Relaxed structures from a DFT study of interstitial H in amorphous Ga-Zn oxide (Ga:Zn = 2:1)

They can include metastable forms and reference structures, such as a clean host or a free molecule. Learned potentials proposed many of the starting structures, and made any amorphous part.

A periodic cell (Ga48HO96Zn24, charge -1), relaxed in r2SCAN:
169
Lattice="12.8389 0 0 0 12.8389 0 0 0 12.8389" pbc="T T T"
O 1.455 3.993 0.079
Zn 9.281 7.801 0.079
Zn 4.435 8.219 0.121
O 11.248 10.778 0.249
Ga 12.461 3.971 0.313
O 11.85 2.178 0.435
O 5.203 12.278 0.533
O 0.729 12.519 0.462
O 4.773 6.364 0.597
O 5.838 9.536 0.603
O 6.922 4.644 0.752
Ga 10.083 1.419 0.903
Zn 3.355 11.3 0.91
O 9.221 12.533 0.949
Zn 2.714 2.8 1.005
Ga 7.242 2.891 1.318
O 7.721 7.63 1.292
O 3.183 9.212 1.268
O 10.772 8.052 1.439
Ga 12.799 0.961 1.511
Ga 11.932 6.639 1.486
O 9.026 2.724 1.686
Ga 1.421 8.826 1.727
O 11.684 4.817 1.81
Ga 11.31 9.803 1.8
Ga 7.373 5.971 1.993
Ga 6.942 9.113 2.039
O 1.31 1.974 2.199
O 3.922 3.829 2.171
Ga 4.388 5.634 2.204
O 0.754 7.11 2.207
O 0.207 10.1 2.417
O 7.381 10.896 2.354
O 11.197 0.774 2.46
Zn 5.764 11.997 2.467
Ga 8.957 11.794 2.638
Zn 10.116 4.037 2.683
O 8.974 5.616 2.819
O 3.84 11.504 2.827
O 6.411 2.424 2.926
O 10.18 10.515 3.048
Zn 3.946 9.478 3.115
O 5.976 5.836 3.163
O 3.329 6.534 3.362
Ga 1.58 6.103 3.542
O 5.714 8.89 3.465
Ga 4.77 3.005 3.608
O 8.728 0.385 3.832
O 2.179 9.183 3.801
Ga 1.729 2.514 3.869
O 3.429 1.732 4.047
O 5.691 0.075 4.145
Ga 10.441 1.258 4.1
O 1.322 4.353 4.055
O 8.37 8.389 4.134
Ga 0.937 10.558 4.141
Ga 9.203 6.737 4.248
Ga 7.095 1.24 4.295
O 10.158 3.032 4.325
Ga 3.576 12.678 4.302
O 10.886 7.471 4.432
O 1.625 12.268 4.412
Zn 10.269 9.459 4.71
Zn 5.074 6.024 4.905
Ga 6.797 8.796 4.965
O 4.879 4.064 5.082
O 0.933 6.76 5.143
O 12.265 10.248 5.168
O 11.34 0.445 5.427
O 0.734 2.306 5.391
Zn 2.435 8.06 5.429
Zn 8.826 3.593 5.605
Zn 0.4 0.398 5.696
O 7.275 2.382 5.697
O 8.777 5.606 5.665
Ga 12.037 6.807 5.662
Ga 0.596 4.11 5.831
O 6.416 7.263 6.009
O 6.779 10.283 6.033
O 3.79 6.882 6.144
O 3.931 12.187 6.1
O 11.811 5.029 6.208
O 9.788 10.362 6.312
O 1.665 9.403 6.503
Zn 10.662 11.953 6.503
Zn 5.696 3.271 6.62
Ga 12.735 9.586 6.81
Ga 5.333 11.133 6.821
Ga 7.895 6.555 6.981
O 11.882 7.932 7.139
O 1.778 4.453 7.178
O 4.355 9.685 7.311
Zn 8.26 9.98 7.346
O 1.154 0.078 7.428
Ga 3.224 5.706 7.429
Zn 5.141 7.975 7.4
O 8.865 8.05 7.374
O 9.522 3.364 7.454
Ga 2.977 0.017 7.55
Ga 10.841 4.568 7.826
O 4.344 4.298 7.867
O 3.734 1.58 8.031
Zn 2.575 9.707 8.083
O 5.908 12.281 8.157
Ga 10.442 7.786 8.294
O 6.487 2.94 8.431
O 7.461 5.591 8.433
O 12.818 10.483 8.368
O 10.942 12.247 8.378
Zn 2.807 3.159 8.451
O 2.121 6.619 8.612
H 6.286 8.546 8.638
Ga 8.291 2.866 8.734
O 12.365 4.084 8.691
Zn 5.481 1.309 8.8
O 10.199 6.027 8.857
O 4.673 6.686 8.897
O 2.764 11.607 9.014
Zn 5.744 4.792 9.116
Ga 0.799 5.404 9.079
Ga 0.856 12.132 9.142
O 7.891 10.532 9.174
O 8.368 1.119 9.43
Ga 10.068 0.428 9.604
O 10.447 9.134 9.579
Ga 11.368 10.781 9.565
Zn 0.109 2.482 9.699
O 11.079 1.935 9.82
Ga 6.589 11.736 9.801
O 2.607 9.098 9.918
O 1.787 3.981 9.958
O 12.631 6.684 10.033
Ga 3.284 7.362 10.037
Ga 6.109 7.545 9.969
O 1.125 0.922 10.095
Ga 8.461 5.831 10.139
O 8.834 3.925 10.203
O 7.936 7.713 10.26
Ga 8.715 9.363 10.325
Ga 3.451 10.623 10.53
O 5.73 0.645 10.607
O 5.286 10.722 10.744
O 0.012 11.273 10.659
O 10.154 11.779 10.723
O 6.518 5.642 10.787
Ga 10.206 2.991 11.041
Ga 11.346 5.979 11.139
O 4.761 7.989 11.114
Zn 7.669 1.067 11.408
O 2.399 6.496 11.427
O 11.533 4.148 11.517
Ga 2.529 4.655 11.552
O 9.63 6.337 11.63
Zn 0.789 7.6 11.615
O 7.571 11.847 11.607
O 4.254 4.082 11.681
Zn 1.881 0.429 11.782
O 9.42 1.678 12.015
O 2.661 11.403 11.972
O 8.889 9.581 12.15
Ga 5.011 1.028 12.303
Ga 5.596 5.137 12.296
Ga 0.185 10.922 12.449
Ga 6.149 10.978 12.412
Ga 9.522 11.333 12.377
O 3.295 1.44 12.637
O 12.445 6.343 12.607
O 6.526 1.954 12.786
O 0.719 9.145 12.789

A periodic cell (Ga48HO96Zn24, charge -1), relaxed in HSE06:
169
Lattice="12.8389 0 0 0 12.8389 0 0 0 12.8389" pbc="T T T"
O 1.447 3.99 0.073
Zn 9.278 7.809 0.088
Zn 4.452 8.212 0.127
O 11.252 10.763 0.25
Ga 12.457 3.973 0.316
O 11.844 2.185 0.44
O 0.707 12.52 0.443
O 5.201 12.277 0.535
O 4.771 6.355 0.601
O 5.844 9.541 0.603
O 6.916 4.646 0.758
Ga 10.079 1.422 0.903
Zn 3.367 11.291 0.908
O 9.237 12.526 0.945
Zn 2.71 2.795 0.998
Ga 7.238 2.895 1.318
O 7.721 7.636 1.309
O 3.182 9.213 1.27
O 10.784 8.051 1.44
Ga 12.795 0.962 1.498
Ga 11.939 6.642 1.484
O 9.021 2.727 1.679
Ga 1.423 8.825 1.718
O 11.681 4.825 1.805
Ga 11.318 9.799 1.801
Ga 7.368 5.975 1.997
Ga 6.938 9.12 2.042
O 1.309 1.959 2.195
O 3.924 3.818 2.17
Ga 4.386 5.621 2.203
O 0.758 7.111 2.202
O 7.387 10.9 2.348
O 0.214 10.091 2.415
O 11.198 0.781 2.451
Zn 5.768 11.997 2.477
Ga 8.964 11.793 2.632
Zn 10.107 4.043 2.679
O 8.96 5.618 2.831
O 3.848 11.509 2.837
O 6.413 2.425 2.923
O 10.183 10.512 3.038
Zn 3.942 9.489 3.116
O 5.968 5.845 3.156
O 3.32 6.509 3.355
Ga 1.574 6.093 3.534
O 5.719 8.908 3.467
Ga 4.769 2.992 3.603
O 8.733 0.386 3.82
O 2.185 9.181 3.813
Ga 1.725 2.512 3.858
O 3.421 1.729 4.042
O 1.31 4.346 4.041
O 5.696 0.095 4.144
Ga 10.448 1.255 4.093
O 8.368 8.386 4.148
Ga 0.94 10.548 4.136
Ga 7.106 1.245 4.289
O 10.161 3.025 4.316
Ga 9.197 6.739 4.257
Ga 3.573 12.677 4.307
O 10.877 7.463 4.447
O 1.631 12.25 4.42
Zn 10.274 9.466 4.713
Zn 5.07 6.014 4.904
Ga 6.797 8.8 4.966
O 4.893 4.051 5.07
O 0.921 6.745 5.129
O 12.283 10.223 5.166
O 11.343 0.431 5.411
O 0.726 2.307 5.372
Zn 2.417 8.042 5.429
Zn 8.848 3.594 5.613
Zn 0.405 0.401 5.695
O 7.292 2.382 5.687
O 8.767 5.613 5.671
Ga 12.034 6.803 5.666
Ga 0.597 4.106 5.821
O 6.415 7.27 6.009
O 6.775 10.287 6.03
O 3.785 6.87 6.144
O 3.94 12.197 6.107
O 11.819 5.027 6.214
O 9.776 10.389 6.297
O 1.659 9.357 6.536
Zn 10.638 11.982 6.526
Zn 5.712 3.268 6.61
Ga 12.738 9.578 6.813
Ga 5.341 11.14 6.824
Ga 7.895 6.569 6.983
O 11.874 7.933 7.136
O 1.795 4.431 7.151
O 4.371 9.69 7.306
Zn 8.26 9.989 7.341
O 1.168 0.087 7.427
Ga 3.216 5.693 7.42
Zn 5.134 7.968 7.397
O 8.865 8.057 7.38
O 9.531 3.375 7.467
Ga 2.985 0.022 7.558
Ga 10.852 4.576 7.834
O 4.351 4.304 7.86
O 3.742 1.571 8.059
Zn 2.602 9.713 8.079
O 5.916 12.277 8.166
Ga 10.44 7.791 8.292
O 12.785 10.525 8.338
O 6.497 2.945 8.424
Zn 2.818 3.164 8.436
O 7.464 5.612 8.438
O 10.907 12.265 8.393
O 2.125 6.591 8.616
H 6.293 8.554 8.644
Ga 8.297 2.879 8.74
O 12.376 4.091 8.692
Zn 5.497 1.309 8.812
O 10.202 6.034 8.847
O 4.674 6.69 8.9
O 2.759 11.601 9.011
Zn 5.753 4.801 9.104
Ga 0.801 5.401 9.107
Ga 0.855 12.127 9.131
O 7.888 10.529 9.18
O 8.371 1.141 9.443
Ga 10.062 0.446 9.628
O 10.441 9.147 9.567
Ga 11.354 10.796 9.558
Zn 0.101 2.475 9.7
O 11.07 1.95 9.834
Ga 6.583 11.723 9.807
O 2.619 9.091 9.913
O 1.79 3.972 9.959
O 12.626 6.677 10.041
Ga 3.288 7.356 10.036
Ga 6.104 7.543 9.969
O 1.107 0.905 10.092
Ga 8.455 5.842 10.142
O 8.834 3.94 10.205
O 7.926 7.716 10.269
Ga 8.713 9.357 10.32
Ga 3.443 10.619 10.53
O 5.732 0.638 10.617
O 0.011 11.248 10.644
O 10.163 11.796 10.737
O 6.514 5.641 10.79
O 5.275 10.724 10.75
Ga 10.194 3.003 11.05
Ga 11.343 5.983 11.149
O 4.76 7.984 11.115
Zn 7.667 1.058 11.419
O 2.395 6.485 11.413
O 11.514 4.159 11.534
Ga 2.527 4.648 11.551
O 9.631 6.354 11.621
Zn 0.791 7.595 11.616
O 7.564 11.837 11.606
O 4.249 4.087 11.697
Zn 1.882 0.421 11.776
O 9.417 1.687 12.02
O 2.663 11.398 11.971
O 8.902 9.582 12.139
Ga 5.012 1.025 12.306
Ga 5.594 5.138 12.296
Ga 0.177 10.919 12.436
Ga 6.142 10.982 12.411
Ga 9.534 11.325 12.378
O 3.297 1.438 12.626
O 12.444 6.347 12.608
O 6.522 1.947 12.798
O 0.725 9.149 12.786

A periodic cell (Ga48HO96Zn24, charge -1), relaxed in r2SCAN:
169
Lattice="12.8389 0 0 0 12.8389 0 0 0 12.8389" pbc="T T T"
O 1.462 4 0.096
Zn 9.29 7.817 0.095
O 11.196 10.706 0.232
Ga 12.471 3.943 0.322
Zn 4.416 8.216 0.279
O 11.841 2.168 0.416
O 0.713 12.494 0.447
O 5.914 9.497 0.536
O 4.809 6.33 0.626
O 5.24 12.241 0.551
Ga 10.084 1.412 0.931
Zn 2.781 2.776 0.939
O 6.908 4.541 0.851
Zn 3.416 11.303 0.916
O 9.29 12.523 1.01
Ga 7.218 2.756 1.34
O 7.735 7.579 1.29
O 3.24 9.292 1.393
Ga 12.814 0.951 1.484
Ga 11.947 6.655 1.476
O 10.73 8.022 1.483
O 8.994 2.663 1.774
O 11.681 4.828 1.78
Ga 1.458 8.862 1.786
Ga 11.249 9.777 1.807
Ga 7.385 5.934 2.026
Ga 6.963 9.099 2.005
O 1.339 1.977 2.121
O 3.965 3.791 2.163
Ga 4.399 5.606 2.236
O 0.747 7.136 2.223
O 0.141 10.114 2.378
O 7.386 10.9 2.386
O 11.256 0.807 2.485
Zn 5.772 11.98 2.618
Zn 10.128 4.026 2.683
Ga 8.976 11.784 2.683
O 3.839 11.699 2.844
O 6.332 2.142 2.923
O 8.984 5.591 2.851
O 10.185 10.494 3.108
O 5.99 5.785 3.201
O 3.314 6.522 3.341
Zn 3.977 9.614 3.321
O 5.761 8.805 3.385
Ga 1.567 6.121 3.542
Ga 4.766 2.946 3.612
Ga 1.679 2.558 3.789
O 2.085 9.204 3.772
O 8.826 0.388 3.868
O 3.365 1.732 4.004
O 1.262 4.373 4.021
Ga 10.523 1.274 4.128
Ga 0.787 10.53 4.089
O 8.374 8.371 4.198
O 10.234 3.052 4.345
Ga 9.198 6.729 4.274
Ga 3.198 12.703 4.277
Ga 7.224 1.212 4.382
O 1.388 12.267 4.35
O 10.886 7.444 4.473
O 6.034 12.656 4.509
Zn 10.255 9.421 4.776
Zn 5.119 6.032 4.923
Ga 6.754 8.814 4.954
O 4.887 4.03 5.07
O 0.957 6.769 5.17
O 12.3 10.095 5.248
O 0.638 2.286 5.273
O 4.392 10.139 5.264
Zn 2.42 8.093 5.397
O 11.33 0.428 5.487
Zn 8.908 3.638 5.624
O 7.338 2.448 5.692
O 8.695 5.621 5.678
Ga 12.059 6.826 5.693
H 3.537 10.248 5.706
Zn 0.367 0.429 5.812
Ga 0.531 4.064 5.791
O 6.879 10.287 6.031
O 3.812 12.505 6.021
O 3.76 6.847 6.083
O 6.337 7.35 6.115
Ga 5.535 11.593 6.062
O 11.808 5.04 6.218
O 9.86 10.309 6.404
Zn 5.75 3.324 6.614
O 1.886 9.473 6.611
Zn 10.672 11.923 6.553
Ga 0.09 9.549 6.886
Ga 7.843 6.599 6.997
O 1.799 4.307 7.073
Ga 3.124 5.605 7.238
O 11.975 7.927 7.193
Zn 8.26 10 7.343
Zn 4.899 8.148 7.359
O 8.858 8.059 7.375
O 1.209 0.095 7.469
O 9.577 3.391 7.475
Ga 3.041 0.046 7.642
O 4.355 4.376 7.859
Ga 10.882 4.602 7.864
O 5.786 12.309 7.88
Zn 3.136 9.597 8.063
O 3.751 1.593 8.223
Ga 10.459 7.856 8.257
O 6.513 3 8.42
O 7.518 5.552 8.436
O 12.77 10.536 8.359
O 10.926 12.297 8.408
Zn 2.848 3.188 8.5
O 2.223 6.492 8.587
Zn 5.573 1.343 8.743
Ga 8.321 2.94 8.748
O 12.409 4.094 8.711
O 10.228 6.085 8.841
O 4.92 6.853 8.997
O 2.828 11.509 8.985
Zn 5.764 4.897 9.074
O 7.777 10.57 9.15
Ga 0.908 12.036 9.138
Ga 0.826 5.406 9.166
O 8.391 1.193 9.428
Ga 6.337 11.673 9.542
Ga 10.076 0.477 9.634
O 10.374 9.192 9.552
Ga 11.342 10.821 9.583
Zn 0.145 2.427 9.683
O 11.109 1.966 9.892
O 2.482 9.036 9.949
O 1.79 3.944 9.988
O 12.667 6.718 10.026
Ga 3.304 7.364 9.981
O 1.13 0.845 10.089
Ga 8.526 5.884 10.058
O 7.783 7.798 10.055
O 8.879 3.985 10.212
Ga 8.641 9.415 10.3
Ga 6.058 7.404 10.387
O 5.77 0.522 10.517
Ga 3.414 10.506 10.568
O 5.277 10.682 10.715
O 0.018 11.208 10.677
O 10.152 11.821 10.752
O 6.549 5.621 10.915
Ga 10.21 3.025 11.09
Ga 11.367 6.056 11.15
O 4.64 8.084 11.237
Zn 7.696 0.981 11.374
O 2.411 6.462 11.359
O 9.625 6.484 11.518
O 11.497 4.23 11.576
Ga 2.537 4.646 11.568
Zn 0.866 7.674 11.588
O 7.649 11.847 11.741
Zn 1.89 0.371 11.77
O 4.24 4.024 11.752
O 2.711 11.386 11.981
O 9.384 1.732 12.062
O 8.86 9.547 12.117
Ga 5.035 0.933 12.257
Ga 5.607 5.012 12.393
Ga 6.191 10.969 12.379
Ga 9.461 11.333 12.383
Ga 0.143 10.891 12.475
O 3.326 1.391 12.586
O 12.452 6.474 12.588
O 6.509 1.937 12.719
O 0.8 9.166 12.828

A periodic cell (Ga48HO96Zn24, charge -1), relaxed in HSE06:
169
Lattice="12.8389 0 0 0 12.8389 0 0 0 12.8389" pbc="T T T"
O 1.455 3.995 0.086
Zn 9.287 7.82 0.098
O 11.2 10.693 0.229
Ga 12.468 3.942 0.324
Zn 4.429 8.213 0.281
O 11.837 2.172 0.42
O 0.693 12.495 0.432
O 5.922 9.498 0.535
O 5.239 12.234 0.545
O 4.81 6.324 0.631
Ga 10.083 1.413 0.93
Zn 2.779 2.772 0.931
O 6.899 4.54 0.859
Zn 3.427 11.291 0.913
O 9.312 12.518 1.007
Ga 7.214 2.756 1.342
O 7.737 7.585 1.306
O 3.238 9.291 1.392
Ga 12.811 0.953 1.474
Ga 11.958 6.654 1.473
O 10.744 8.017 1.475
O 8.99 2.665 1.762
O 11.68 4.833 1.774
Ga 1.459 8.862 1.787
Ga 11.257 9.77 1.802
Ga 7.38 5.938 2.028
Ga 6.959 9.106 2.009
O 1.336 1.971 2.12
O 3.972 3.78 2.16
Ga 4.4 5.594 2.234
O 0.753 7.134 2.221
O 0.143 10.105 2.383
O 7.393 10.904 2.378
O 11.26 0.815 2.479
Zn 5.78 11.978 2.632
Zn 10.118 4.031 2.676
Ga 8.984 11.781 2.674
O 3.848 11.709 2.848
O 6.336 2.134 2.925
O 8.971 5.592 2.861
O 10.181 10.484 3.09
O 5.985 5.798 3.194
O 3.311 6.498 3.336
Zn 3.968 9.624 3.325
O 5.763 8.83 3.392
Ga 1.567 6.119 3.54
Ga 4.765 2.932 3.605
Ga 1.679 2.56 3.782
O 2.082 9.196 3.772
O 8.834 0.386 3.855
O 3.359 1.727 3.994
O 1.259 4.372 4.014
Ga 10.528 1.272 4.12
Ga 0.787 10.516 4.093
O 8.367 8.364 4.207
O 10.235 3.046 4.333
Ga 9.194 6.729 4.279
Ga 3.198 12.697 4.284
Ga 7.237 1.208 4.381
O 1.397 12.246 4.363
O 10.876 7.441 4.49
O 6.056 12.652 4.523
Zn 10.256 9.431 4.773
Zn 5.112 6.02 4.92
Ga 6.752 8.808 4.957
O 4.907 4.015 5.056
O 0.947 6.766 5.16
O 12.299 10.08 5.245
O 0.647 2.293 5.266
O 4.364 10.179 5.259
Zn 2.409 8.087 5.409
O 11.334 0.426 5.476
Zn 8.928 3.636 5.629
O 7.358 2.443 5.682
O 8.698 5.623 5.684
Ga 12.058 6.827 5.697
H 3.516 10.26 5.713
Zn 0.372 0.436 5.805
Ga 0.543 4.068 5.785
O 3.821 12.543 6.027
O 3.755 6.836 6.078
O 6.342 7.337 6.109
O 6.838 10.262 6.055
Ga 5.527 11.597 6.067
O 11.824 5.041 6.224
O 9.813 10.362 6.361
Zn 5.773 3.318 6.6
O 1.87 9.47 6.612
Zn 10.642 11.961 6.574
Ga 0.081 9.553 6.887
Ga 7.851 6.606 6.995
O 1.819 4.302 7.055
Ga 3.13 5.606 7.244
O 11.965 7.934 7.19
Zn 8.252 10.008 7.34
Zn 4.911 8.144 7.36
O 8.859 8.067 7.379
O 1.213 0.105 7.469
O 9.586 3.4 7.486
Ga 3.039 0.055 7.647
O 4.366 4.378 7.849
Ga 10.895 4.606 7.867
O 5.789 12.309 7.883
Zn 3.132 9.599 8.057
O 3.747 1.584 8.267
Ga 10.457 7.858 8.258
O 12.746 10.566 8.337
O 6.524 2.994 8.411
O 7.521 5.568 8.438
O 10.9 12.307 8.422
Zn 2.859 3.197 8.484
O 2.224 6.483 8.59
O 12.421 4.104 8.71
Zn 5.575 1.343 8.763
Ga 8.329 2.941 8.751
O 10.228 6.089 8.826
O 4.918 6.844 9.003
O 2.819 11.513 8.982
Zn 5.774 4.895 9.064
Ga 0.904 12.038 9.131
Ga 0.832 5.409 9.185
O 7.768 10.565 9.159
O 8.399 1.206 9.441
O 10.367 9.204 9.538
Ga 6.322 11.658 9.535
Ga 11.334 10.832 9.583
Ga 10.077 0.489 9.657
Zn 0.138 2.427 9.687
O 11.103 1.981 9.9
O 1.796 3.944 9.986
O 12.661 6.711 10.033
Ga 3.311 7.367 9.98
O 2.495 9.036 9.951
O 1.108 0.834 10.092
Ga 8.533 5.889 10.052
O 7.778 7.794 10.065
O 8.88 3.994 10.21
Ga 8.638 9.407 10.296
Ga 6.057 7.386 10.387
O 5.779 0.505 10.527
Ga 3.405 10.515 10.563
O 5.267 10.684 10.716
O 0.019 11.187 10.665
O 10.163 11.833 10.764
O 6.546 5.612 10.918
Ga 10.201 3.034 11.095
Ga 11.369 6.054 11.162
O 4.647 8.072 11.238
O 2.408 6.457 11.344
Zn 7.698 0.968 11.387
O 9.631 6.492 11.508
O 11.484 4.234 11.589
Ga 2.536 4.644 11.566
Zn 0.869 7.671 11.593
Zn 1.893 0.365 11.766
O 4.234 4.032 11.768
O 7.656 11.837 11.76
O 2.711 11.385 11.98
O 9.386 1.737 12.063
O 8.873 9.544 12.104
Ga 5.038 0.924 12.26
Ga 5.605 5.013 12.396
Ga 6.189 10.969 12.375
Ga 9.467 11.326 12.384
Ga 0.137 10.888 12.465
O 3.332 1.39 12.574
O 12.457 6.471 12.589
O 6.508 1.925 12.731
O 0.801 9.17 12.831

A periodic cell (Ga48HO96Zn24, charge -1), relaxed in r2SCAN:
169
Lattice="12.8389 0 0 0 12.8389 0 0 0 12.8389" pbc="T T T"
O 3.195 1.383 0.033
Zn 9.326 7.835 0.04
O 1.385 4.079 0.106
Zn 4.41 8.266 0.223
O 11.172 10.679 0.23
Ga 12.421 3.941 0.379
O 5.909 9.579 0.379
O 11.819 2.168 0.463
O 5.211 12.272 0.533
O 0.63 12.534 0.504
O 4.824 6.416 0.693
O 6.879 4.593 0.871
Zn 3.417 11.285 0.947
Ga 10.077 1.441 0.969
Zn 2.758 2.974 0.997
O 9.358 12.535 1.027
O 7.745 7.605 1.21
Ga 7.226 2.829 1.386
O 3.236 9.295 1.379
Ga 11.936 6.671 1.517
O 10.721 8.039 1.487
Ga 12.804 0.996 1.588
O 8.986 2.686 1.828
O 11.648 4.85 1.829
Ga 1.46 8.906 1.796
Ga 6.957 9.151 1.833
Ga 11.239 9.791 1.831
Ga 7.363 6.005 2.027
O 1.265 2.131 2.18
O 0.74 7.184 2.248
O 3.915 3.934 2.291
Ga 4.396 5.745 2.327
O 7.411 10.918 2.304
O 0.127 10.127 2.417
Zn 5.783 11.967 2.536
O 11.234 0.847 2.559
Ga 8.982 11.803 2.683
Zn 10.102 4.045 2.754
O 8.958 5.616 2.846
O 3.859 11.636 2.869
O 6.32 2.218 2.957
O 10.181 10.505 3.15
O 5.784 8.809 3.195
O 6.007 5.82 3.257
O 3.308 6.7 3.392
Zn 4.026 9.591 3.411
Ga 1.582 6.213 3.591
Ga 4.773 3.034 3.664
Ga 1.703 2.631 3.844
O 2.123 9.344 3.803
O 8.789 0.382 3.892
O 3.39 1.777 4.032
O 1.345 4.465 4.115
Ga 0.821 10.665 4.08
Ga 10.481 1.277 4.196
O 8.309 8.339 4.227
O 1.368 12.442 4.222
Ga 3.209 12.743 4.213
Ga 9.151 6.705 4.304
Ga 7.168 1.186 4.385
O 10.165 3.053 4.409
O 5.938 12.655 4.42
O 10.842 7.444 4.51
Zn 9.998 9.364 4.747
Ga 6.621 8.921 4.884
Zn 5.217 6.023 5.035
O 4.889 4.059 5.166
O 0.979 6.92 5.182
O 0.719 2.38 5.373
Zn 2.557 8.204 5.365
O 12.487 10.369 5.414
O 11.344 0.445 5.531
O 4.784 9.658 5.457
Zn 8.794 3.585 5.662
O 8.659 5.569 5.687
Ga 12.085 6.892 5.694
Zn 0.391 0.501 5.8
O 7.247 2.364 5.752
O 7.16 10.463 5.826
Ga 0.614 4.157 5.87
Ga 5.529 11.443 5.908
O 3.732 12.228 5.914
O 3.818 6.911 6.141
O 6.393 7.371 6.087
O 11.862 5.098 6.241
O 10.071 10.111 6.479
Zn 10.923 11.74 6.468
Zn 5.585 3.153 6.707
O 2.008 9.325 6.801
Ga 7.827 6.572 6.994
Ga 0.225 9.563 6.955
O 1.8 4.48 7.226
O 12.054 7.97 7.213
Zn 4.989 8.296 7.187
Zn 8.358 9.996 7.251
Ga 3.23 5.729 7.377
O 8.836 8.021 7.395
Ga 3.13 0.088 7.516
O 1.284 0.226 7.463
O 9.56 3.395 7.49
Ga 10.896 4.597 7.826
O 5.685 12.127 7.766
O 3.978 1.654 7.913
O 4.38 4.419 7.963
Zn 3.228 9.841 8.088
Ga 10.484 7.935 8.173
O 12.809 10.666 8.349
O 10.791 12.246 8.348
O 6.495 2.896 8.473
O 7.515 5.534 8.459
Zn 2.959 3.134 8.552
Zn 5.795 1.058 8.682
O 12.397 4.055 8.718
O 2.259 6.581 8.677
Ga 8.31 2.959 8.771
O 10.277 6.123 8.761
O 4.889 7.085 8.848
Ga 5.758 10.521 8.777
O 7.6 10.29 9.038
O 2.848 11.664 8.997
Zn 5.836 4.741 9.135
Ga 0.892 5.353 9.067
Ga 0.939 12.151 9.133
O 8.292 1.215 9.491
O 10.377 9.218 9.524
Ga 9.972 0.444 9.579
Ga 11.347 10.867 9.571
Zn 0.062 2.415 9.674
O 11.025 1.925 9.88
O 2.563 9.161 9.892
O 1.884 3.965 9.978
Ga 8.697 5.924 9.95
Ga 3.321 7.467 10.001
O 1.155 0.933 10.127
O 12.765 6.623 10.053
O 7.805 7.671 10.14
O 8.888 4.026 10.213
Ga 8.62 9.345 10.249
Ga 6.043 7.309 10.308
Ga 3.321 10.648 10.626
O 5.179 10.966 10.601
H 5.229 12.608 10.556
O 5.375 0.746 10.652
O 0.017 11.293 10.682
O 10.13 11.828 10.737
O 6.254 5.525 10.89
Ga 10.191 3.018 11.1
Ga 11.448 6.015 11.162
O 4.713 8.161 11.179
Zn 7.66 1.015 11.442
O 2.509 6.545 11.441
O 9.716 6.494 11.478
O 11.507 4.191 11.587
Ga 2.48 4.71 11.594
Zn 0.882 7.638 11.664
O 7.674 11.955 11.818
Zn 1.798 0.469 11.879
O 2.625 11.466 12.05
O 9.329 1.807 12.124
O 4.077 3.958 12.104
O 8.836 9.563 12.059
Ga 6.184 11.07 12.252
Ga 9.446 11.348 12.374
Ga 4.915 1.101 12.485
Ga 5.494 5.02 12.484
Ga 0.114 10.929 12.481
O 12.46 6.47 12.633
O 6.482 1.99 12.782
O 0.791 9.198 12.827
